Relaxed structures from a DFT study of acetone adsorbed on 4H-SiC(0001), with one OH on each top Si atom

They can include metastable forms and reference structures, such as a clean host or a free molecule. Learned potentials proposed many of the starting structures, and made any amorphous part.

A slab (C51H30O13Si48), relaxed in r2SCAN+rVV10 with the first 36 atoms held:
142
Lattice="10.6518 0 0 -5.3259 9.2248 0 0 0 32" pbc="T T F"
H 0 0 5
H 5.326 0 5
H 2.663 1.538 5
H 7.989 1.538 5
H 0 3.075 5
H 5.326 3.075 5
H -2.663 4.613 5
H 2.663 4.613 5
H 0 6.15 5
H 5.326 6.15 5
H -2.663 7.688 5
H 2.663 7.688 5
C 0 0 6.098
C 5.326 0 6.098
C 2.663 1.537 6.098
C 7.989 1.537 6.098
C 0 3.075 6.098
C 5.326 3.075 6.098
C -2.663 4.612 6.098
C 2.663 4.612 6.098
C 0 6.15 6.098
C 5.326 6.15 6.098
C -2.663 7.687 6.098
C 2.663 7.687 6.098
Si 3.551 0 6.729
Si 8.877 0 6.729
Si 0.888 1.537 6.729
Si 6.213 1.537 6.729
Si -1.775 3.075 6.729
Si 3.551 3.075 6.729
Si 0.888 4.612 6.729
Si 6.213 4.612 6.729
Si -1.775 6.15 6.729
Si 3.551 6.15 6.729
Si -4.438 7.687 6.729
Si 0.888 7.687 6.729
C 3.55 0.002 8.618
C 8.877 0.001 8.617
C 0.888 1.536 8.617
C 6.213 1.536 8.616
C -1.774 3.077 8.617
C 3.55 3.075 8.618
C 0.888 4.612 8.617
C 6.214 4.611 8.616
C 3.551 6.15 8.617
C -1.776 6.152 8.617
C -4.438 7.686 8.617
C 0.888 7.686 8.616
Si 2.662 1.539 9.249
Si 7.989 1.539 9.243
Si 0.001 3.074 9.247
Si 5.326 3.074 9.245
Si -2.663 4.615 9.246
Si 2.663 4.613 9.248
Si 0 6.149 9.246
Si 5.327 6.147 9.245
Si -2.664 7.69 9.248
Si 2.663 7.688 9.244
Si -5.325 9.223 9.247
Si 0 9.223 9.245
C 2.662 1.541 11.134
C 7.989 1.543 11.124
C 0.002 3.072 11.13
C 5.326 3.071 11.126
C -2.663 4.619 11.129
C 2.662 4.615 11.132
C 0 6.146 11.128
C 5.327 6.144 11.128
C -2.664 7.694 11.133
C 2.662 7.69 11.126
C 0 9.22 11.127
C 5.327 9.22 11.132
Si 1.775 0.007 11.774
Si 7.102 0.006 11.758
Si 4.44 1.532 11.762
Si 9.763 1.534 11.76
Si 1.776 3.079 11.774
Si 7.101 3.082 11.759
Si -0.888 4.607 11.763
Si 4.439 4.605 11.763
Si -3.55 6.158 11.767
Si 1.775 6.155 11.763
Si -0.888 7.682 11.765
Si 4.437 7.678 11.758
C 7.109 0.015 13.647
C 4.447 1.522 13.647
C 9.766 1.525 13.647
C 7.108 3.093 13.649
C 4.44 7.665 13.646
C 1.776 0.016 13.677
C 1.782 3.086 13.674
C -0.883 4.598 13.652
C 4.445 4.594 13.655
C -3.545 6.169 13.662
C 1.78 6.163 13.655
C -0.884 7.672 13.655
Si 2.684 1.55 14.283
Si 7.999 1.557 14.257
Si 0.008 3.057 14.271
Si 5.34 3.054 14.259
Si -2.65 4.631 14.261
Si 2.677 4.629 14.269
Si 0.011 6.131 14.264
Si 5.337 6.129 14.263
Si -2.65 7.707 14.283
Si 2.673 7.704 14.254
Si 0.016 9.206 14.26
Si 5.322 9.206 14.252
O 2.921 1.581 15.907
O 8.073 1.64 15.912
O 0.06 2.994 15.916
O 5.444 2.972 15.909
O -2.559 4.7 15.913
O 2.796 4.721 15.916
O 0.119 6.049 15.912
O 5.418 6.046 15.916
O -2.497 7.752 15.926
O 2.768 7.794 15.91
O 0.151 9.118 15.907
O 5.326 9.117 15.898
H 4.518 8.675 16.215
H 7.262 2.026 16.285
H 4.653 2.564 16.302
H -0.769 2.66 16.291
H 1.981 5.04 16.334
H 7.291 5.076 16.31
H 4.624 5.637 16.297
H -0.685 5.695 16.321
H 1.96 8.175 16.293
H -0.654 8.778 16.328
H -3.18 8.198 16.449
H 2.22 1.473 16.568
O 1.786 0.358 18.123
H 9.539 1.295 18.128
H 6.057 7.295 18.407
H 4.405 7.967 18.507
C 0.655 0.209 18.55
H 0.258 2.312 18.642
C -0.258 1.369 18.808
C 5.436 8.066 18.856
H -0.659 1.322 19.824
H 5.417 7.932 19.942

A slab (C51H30O13Si48), relaxed in r2SCAN+rVV10 with the first 36 atoms held:
142
Lattice="10.6518 0 0 -5.3259 9.2248 0 0 0 32" pbc="T T F"
H 0 0 5
H 5.326 0 5
H 2.663 1.538 5
H 7.989 1.538 5
H 0 3.075 5
H 5.326 3.075 5
H -2.663 4.613 5
H 2.663 4.613 5
H 0 6.15 5
H 5.326 6.15 5
H -2.663 7.688 5
H 2.663 7.688 5
C 0 0 6.098
C 5.326 0 6.098
C 2.663 1.537 6.098
C 7.989 1.537 6.098
C 0 3.075 6.098
C 5.326 3.075 6.098
C -2.663 4.612 6.098
C 2.663 4.612 6.098
C 0 6.15 6.098
C 5.326 6.15 6.098
C -2.663 7.687 6.098
C 2.663 7.687 6.098
Si 3.551 0 6.729
Si 8.877 0 6.729
Si 0.888 1.537 6.729
Si 6.213 1.537 6.729
Si -1.775 3.075 6.729
Si 3.551 3.075 6.729
Si 0.888 4.612 6.729
Si 6.213 4.612 6.729
Si -1.775 6.15 6.729
Si 3.551 6.15 6.729
Si -4.438 7.687 6.729
Si 0.888 7.687 6.729
C 3.551 0.001 8.617
C 8.877 0.001 8.617
C 0.888 1.536 8.617
C 6.213 1.536 8.617
C -1.775 3.076 8.617
C 3.551 3.076 8.617
C 0.888 4.611 8.617
C 6.214 4.611 8.617
C -1.775 6.151 8.617
C 3.551 6.151 8.617
C -4.438 7.686 8.617
C 0.888 7.686 8.617
Si 2.663 1.539 9.246
Si 7.989 1.539 9.245
Si 0 3.074 9.246
Si 5.326 3.073 9.246
Si -2.663 4.614 9.246
Si 2.663 4.614 9.247
Si 0 6.148 9.246
Si 5.326 6.149 9.246
Si -2.663 7.689 9.246
Si 2.663 7.688 9.247
Si 0 9.223 9.246
Si 5.326 9.223 9.246
C 2.663 1.542 11.129
C 7.989 1.542 11.127
C 0 3.071 11.129
C 5.326 3.07 11.129
C -2.663 4.618 11.13
C 2.664 4.617 11.13
C 0 6.145 11.13
C 5.326 6.146 11.129
C -2.663 7.691 11.129
C 2.663 7.691 11.13
C -0.001 9.221 11.128
C 5.326 9.22 11.13
Si 1.776 0.006 11.763
Si 7.1 0.008 11.761
Si 4.438 1.532 11.765
Si 9.764 1.531 11.763
Si 1.775 3.081 11.764
Si 7.102 3.081 11.763
Si -0.888 4.606 11.764
Si 4.44 4.607 11.765
Si -3.552 6.157 11.766
Si 1.775 6.155 11.766
Si -0.888 7.681 11.763
Si 4.438 7.68 11.765
C 7.105 0.019 13.65
C 1.781 0.017 13.654
C 4.443 1.522 13.659
C 9.769 1.521 13.656
C 1.779 3.091 13.654
C 7.108 3.092 13.654
C -0.883 4.596 13.656
C 4.445 4.597 13.654
C -3.548 6.167 13.659
C 1.78 6.165 13.661
C -0.882 7.671 13.654
C 4.443 7.67 13.659
Si 2.673 1.558 14.267
Si 8 1.557 14.263
Si 0.012 3.057 14.264
Si 5.339 3.059 14.264
Si -2.652 4.633 14.264
Si 2.676 4.629 14.266
Si 0.01 6.131 14.269
Si 5.335 6.129 14.279
Si -2.651 7.707 14.264
Si 2.672 7.708 14.255
Si -5.313 9.206 14.259
Si 0.012 9.206 14.261
O 2.764 1.627 15.915
O 8.087 1.635 15.916
O 0.11 2.979 15.913
O 5.467 2.989 15.911
O -2.552 4.708 15.914
O 2.835 4.662 15.899
O 0.087 6.061 15.918
O 5.462 6.08 15.925
O -2.544 7.792 15.913
O 2.742 7.811 15.905
O -5.217 9.133 15.911
O 0.12 9.118 15.913
H 1.973 2.017 16.319
H 7.293 2.043 16.302
H -0.69 2.611 16.318
H 7.299 5.08 16.318
H -0.711 5.668 16.306
H -3.343 8.167 16.316
H 1.925 8.199 16.262
H -0.681 8.745 16.313
H 4.644 8.733 16.304
H 4.646 2.725 16.352
H 2.12 5.04 16.427
H 4.688 5.758 16.417
H 3.815 9.085 18.325
O 3.389 5.964 18.356
H 0.969 6.736 18.477
H 5.083 7.837 18.549
H 1.41 8.47 18.527
C 3.075 7.095 18.663
C 1.638 7.475 18.914
C 4.099 8.179 18.864
H 4.132 8.448 19.924
H 1.473 7.512 19.995

A slab (C51H30O13Si48), relaxed in r2SCAN+rVV10 with the first 36 atoms held:
142
Lattice="10.6518 0 0 -5.3259 9.2248 0 0 0 32" pbc="T T F"
H 0 0 5
H 5.326 0 5
H 2.663 1.538 5
H 7.989 1.538 5
H 0 3.075 5
H 5.326 3.075 5
H -2.663 4.613 5
H 2.663 4.613 5
H 0 6.15 5
H 5.326 6.15 5
H -2.663 7.688 5
H 2.663 7.688 5
C 0 0 6.098
C 5.326 0 6.098
C 2.663 1.537 6.098
C 7.989 1.537 6.098
C 0 3.075 6.098
C 5.326 3.075 6.098
C -2.663 4.612 6.098
C 2.663 4.612 6.098
C 0 6.15 6.098
C 5.326 6.15 6.098
C -2.663 7.687 6.098
C 2.663 7.687 6.098
Si 3.551 0 6.729
Si 8.877 0 6.729
Si 0.888 1.537 6.729
Si 6.213 1.537 6.729
Si -1.775 3.075 6.729
Si 3.551 3.075 6.729
Si 0.888 4.612 6.729
Si 6.213 4.612 6.729
Si -1.775 6.15 6.729
Si 3.551 6.15 6.729
Si -4.438 7.687 6.729
Si 0.888 7.687 6.729
C 3.551 0.001 8.617
C 8.877 0.001 8.616
C 0.887 1.537 8.618
C 6.213 1.535 8.617
C -1.775 3.076 8.617
C 3.551 3.076 8.616
C 0.887 4.611 8.617
C 6.214 4.611 8.617
C -1.775 6.151 8.617
C 3.551 6.151 8.616
C -4.438 7.686 8.617
C 0.887 7.685 8.617
Si 2.663 1.539 9.246
Si 7.989 1.538 9.245
Si -0.001 3.074 9.248
Si 5.326 3.072 9.245
Si -2.662 4.614 9.247
Si 2.663 4.613 9.245
Si -0.001 6.147 9.248
Si 5.326 6.148 9.245
Si -2.663 7.689 9.246
Si 2.663 7.689 9.245
Si -5.326 9.223 9.245
Si 0 9.222 9.247
C 2.662 1.542 11.129
C 7.989 1.54 11.128
C -0.001 3.072 11.134
C 5.325 3.069 11.126
C -2.662 4.616 11.132
C 2.663 4.615 11.127
C -0.001 6.144 11.132
C 5.325 6.145 11.127
C -2.662 7.692 11.13
C 2.662 7.691 11.127
C -0.001 9.219 11.13
C 5.326 9.221 11.128
Si 1.775 0.006 11.763
Si 7.1 0.005 11.764
Si 4.438 1.53 11.763
Si 9.763 1.531 11.764
Si 1.775 3.082 11.764
Si 7.1 3.079 11.76
Si -0.888 4.608 11.775
Si 4.439 4.605 11.761
Si -3.551 6.156 11.762
Si 1.776 6.155 11.762
Si -0.887 7.679 11.768
Si 4.438 7.681 11.76
C 7.104 3.087 13.646
C 1.782 6.164 13.648
C 1.779 0.018 13.655
C 7.104 0.014 13.657
C 4.442 1.52 13.654
C 9.769 1.521 13.657
C 1.781 3.092 13.655
C -0.884 4.6 13.678
C 4.445 4.594 13.652
C -3.548 6.167 13.652
C -0.883 7.669 13.662
C 4.443 7.672 13.651
Si 2.675 1.557 14.262
Si 7.999 1.556 14.26
Si 0.013 3.055 14.268
Si 5.338 3.054 14.26
Si -2.662 4.628 14.266
Si 2.677 4.633 14.261
Si 0.019 6.136 14.286
Si 5.336 6.132 14.256
Si -2.653 7.706 14.261
Si 2.676 7.703 14.26
Si -5.315 9.205 14.264
Si 0.009 9.205 14.269
O 2.776 1.637 15.913
O 8.087 1.643 15.913
O 0.123 2.957 15.916
O 5.426 2.973 15.914
O -2.66 4.685 15.912
O 2.775 4.717 15.911
O 0.25 6.109 15.912
O 5.426 6.054 15.91
O -2.543 7.781 15.906
O 2.801 7.785 15.908
O -5.225 9.123 15.914
O 0.105 9.146 15.919
H 7.187 5.119 16.243
H 1.979 2.018 16.314
H 7.268 2.001 16.294
H -0.671 2.568 16.314
H 4.628 2.578 16.301
H 1.985 5.136 16.295
H 4.62 5.679 16.302
H -3.332 8.146 16.333
H 1.983 8.084 16.333
H 4.627 8.736 16.306
H -0.692 8.781 16.336
H -0.462 6.055 16.573
H 8.665 3.108 18.157
O -1.275 6.135 18.264
H -0.359 3.782 18.452
H 6.631 4.588 18.473
C -1.962 5.193 18.61
H 6.888 6.352 18.63
C -1.402 3.807 18.759
C 7.233 5.369 18.944
H -1.495 3.484 19.8
H 7.096 5.264 20.024

A slab (C51H30O13Si48), relaxed in r2SCAN+rVV10 with the first 36 atoms held:
142
Lattice="10.6518 0 0 -5.3259 9.2248 0 0 0 32" pbc="T T F"
H 0 0 5
H 5.326 0 5
H 2.663 1.538 5
H 7.989 1.538 5
H 0 3.075 5
H 5.326 3.075 5
H -2.663 4.613 5
H 2.663 4.613 5
H 0 6.15 5
H 5.326 6.15 5
H -2.663 7.688 5
H 2.663 7.688 5
C 0 0 6.098
C 5.326 0 6.098
C 2.663 1.537 6.098
C 7.989 1.537 6.098
C 0 3.075 6.098
C 5.326 3.075 6.098
C -2.663 4.612 6.098
C 2.663 4.612 6.098
C 0 6.15 6.098
C 5.326 6.15 6.098
C -2.663 7.687 6.098
C 2.663 7.687 6.098
Si 3.551 0 6.729
Si 8.877 0 6.729
Si 0.888 1.537 6.729
Si 6.213 1.537 6.729
Si -1.775 3.075 6.729
Si 3.551 3.075 6.729
Si 0.888 4.612 6.729
Si 6.213 4.612 6.729
Si -1.775 6.15 6.729
Si 3.551 6.15 6.729
Si -4.438 7.687 6.729
Si 0.888 7.687 6.729
C 3.551 0.002 8.617
C 8.877 0.001 8.617
C 0.888 1.536 8.617
C 6.214 1.537 8.616
C -1.775 3.076 8.617
C 3.551 3.076 8.617
C 0.888 4.611 8.617
C 6.214 4.612 8.617
C -1.775 6.151 8.617
C 3.551 6.151 8.617
C -4.438 7.687 8.617
C 0.888 7.686 8.617
Si 2.663 1.539 9.246
Si 7.989 1.539 9.245
Si 0 3.074 9.246
Si 5.326 3.073 9.246
Si -2.663 4.614 9.246
Si 2.663 4.614 9.246
Si 0.001 6.148 9.247
Si 5.326 6.149 9.246
Si -2.663 7.689 9.245
Si 2.663 7.688 9.247
Si -5.326 9.223 9.246
Si 0 9.224 9.245
C 2.663 1.542 11.129
C 7.99 1.542 11.128
C 0.001 3.071 11.13
C 5.326 3.071 11.128
C -2.663 4.617 11.129
C 2.664 4.617 11.129
C 0.001 6.146 11.131
C 5.327 6.147 11.129
C -2.663 7.692 11.128
C 2.663 7.691 11.131
C 0.001 9.222 11.128
C 5.326 9.221 11.13
Si 1.776 0.006 11.764
Si 7.101 0.007 11.762
Si 4.438 1.532 11.764
Si 9.764 1.532 11.764
Si 1.776 3.082 11.765
Si 7.102 3.082 11.762
Si -0.887 4.607 11.765
Si 4.439 4.607 11.762
Si -3.55 6.157 11.764
Si 1.777 6.154 11.769
Si -0.887 7.682 11.762
Si 4.438 7.681 11.765
C 4.445 4.597 13.65
C -0.883 7.674 13.65
C 1.781 0.016 13.655
C 7.107 0.017 13.653
C 4.443 1.522 13.657
C 9.77 1.522 13.658
C 1.781 3.091 13.656
C 7.107 3.091 13.653
C -0.883 4.596 13.656
C -3.544 6.167 13.657
C 1.782 6.163 13.664
C 4.444 7.671 13.66
Si 2.674 1.555 14.266
Si 8 1.558 14.264
Si 0.013 3.058 14.263
Si 5.339 3.057 14.261
Si -2.651 4.631 14.265
Si 2.678 4.626 14.274
Si 0.008 6.133 14.269
Si 5.339 6.129 14.263
Si -2.649 7.707 14.264
Si 2.673 7.705 14.264
Si -5.313 9.207 14.263
Si 0.012 9.206 14.26
O 2.773 1.617 15.916
O 8.09 1.635 15.914
O 0.141 3.001 15.909
O 5.447 2.975 15.911
O -2.555 4.694 15.914
O 2.869 4.653 15.91
O 5.42 6.038 15.915
O 0.089 6.099 15.908
O -2.555 7.786 15.915
O 2.75 7.809 15.916
O -5.21 9.133 15.914
O 0.114 9.123 15.912
H 1.973 1.979 16.33
H 7.294 2.026 16.308
H 4.637 2.627 16.318
H 7.305 5.076 16.322
H -0.636 5.633 16.348
H 4.648 5.576 16.283
H -3.346 8.181 16.314
H 1.931 8.191 16.275
H -0.679 8.727 16.308
H 4.625 8.803 16.32
H -0.662 2.698 16.358
H 2.099 4.739 16.497
H 3.71 6.894 18.015
O 1.355 5.072 18.323
H 0.024 7.212 18.578
H 1.49 8.241 18.61
C 1.861 6.117 18.682
H 3.838 5.297 18.796
C 3.348 6.268 18.837
C 1.024 7.329 18.99
H 3.595 6.785 19.767
H 0.957 7.442 20.077
